Relaxed structures: P4/mmm NbRu(101) on Fm-3m Cu(110)

2 cells of NbRu(101) on 3 of Cu(110), with [10-1] along [1-1-2]; the film is strained by +1.7% and −4.1% in the plane and +1.8% along its normal. The learned potential PET-MAD placed the film on the substrate, for up to three pairs of terminations. DFT then relaxed up to 6 Å on each side of the interface, with the rest of the substrate held and the rest of the film rigid, and the same atoms of each slab alone.

The interface (30 Cu, 12 Nb and 12 Ru atoms), relaxed in r2SCAN+rVV10:
54
Lattice="2.5239 3.5694 0 -5.0479 3.5694 0 0 0 38.4" pbc="T T F"
Cu -1.258 1.783 6.891
Cu -3.782 5.352 6.891
Cu -1.258 5.352 6.891
Cu -5.044 3.568 8.026
Cu -2.52 3.568 8.026
Cu 0.004 3.568 8.026
Cu -1.257 1.785 9.323
Cu -3.781 5.354 9.323
Cu -1.257 5.354 9.323
Cu -5.046 3.569 10.558
Cu -2.523 3.569 10.558
Cu 0.001 3.569 10.558
Cu -1.262 1.785 11.797
Cu 1.262 1.785 11.797
Cu -1.262 5.354 11.797
Cu -0.002 0.002 13.049
Cu -0.003 3.567 13.048
Cu -2.526 3.569 13.053
Cu -1.278 1.778 14.309
Cu -3.781 5.36 14.31
Cu -1.268 5.353 14.301
Cu 0.001 0.032 15.535
Cu -0.018 3.537 15.534
Cu -2.534 3.567 15.566
Cu -1.277 5.351 16.801
Cu -1.302 1.736 16.858
Cu 1.283 1.831 16.862
Cu -0.103 3.547 17.961
Cu -4.972 3.596 17.966
Cu -2.54 3.556 18.06
Nb -1.282 5.325 19.75
Nb 1.244 3.521 20.09
Ru -1.289 2.583 20.184
Ru -3.783 4.478 20.203
Nb -2.542 3.521 22.257
Ru -0.042 4.42 22.292
Ru -2.521 6.193 22.3
Nb -0.021 1.737 22.378
Ru -1.269 2.672 24.447
Ru -3.771 4.436 24.445
Nb 1.272 3.564 24.72
Nb -1.249 5.352 24.713
Nb 0.32 2.215 26.913
Nb -2.204 4 26.913
Ru 0.32 4.892 26.913
Ru -2.205 6.677 26.913
Nb 1.611 4.038 29.179
Nb -0.913 5.823 29.179
Ru -0.913 3.147 29.276
Ru -3.437 4.932 29.276
Ru 0.35 4.937 31.305
Ru -2.174 6.722 31.305
Nb 0.348 2.261 31.537
Nb -2.176 4.045 31.537

The strained slab of P4/mmm NbRu(101) alone (12 Nb and 12 Ru atoms), relaxed in r2SCAN+rVV10:
24
Lattice="2.5239 3.5694 0 -5.0479 3.5694 0 0 0 25.6" pbc="T T F"
Nb 1.249 3.523 6.976
Nb -1.275 5.307 6.976
Ru -1.284 2.617 7.236
Ru -3.808 4.402 7.236
Ru -0.029 4.392 9.207
Ru -2.553 6.177 9.207
Nb -0.01 1.741 9.398
Nb -2.534 3.526 9.398
Nb 1.507 3.888 11.549
Nb -1.017 5.672 11.549
Ru -0.994 3.028 11.82
Ru -3.518 4.813 11.82
Nb 0.305 2.188 13.957
Nb -2.219 3.973 13.957
Ru 0.305 4.865 13.957
Ru -2.219 6.65 13.957
Nb 1.596 4.011 16.223
Nb -0.928 5.796 16.223
Ru -0.928 3.12 16.32
Ru -3.452 4.905 16.32
Ru 0.336 4.91 18.349
Ru -2.188 6.695 18.349
Nb 0.333 2.234 18.581
Nb -2.191 4.018 18.581
